Relaxed crystal structures

Cd2SiTe4 (I-42m), relaxed in r2SCAN+rVV10:
{"group": "I-42m", "cell": {"a": 6.505, "c": 11.218}, "sites": [["Cd", "4d", 0, 0.5, 0.25], ["Si", "2a", 0, 0, 0], ["Te", "8i", 0.2431, 0.2431, 0.1038]]}
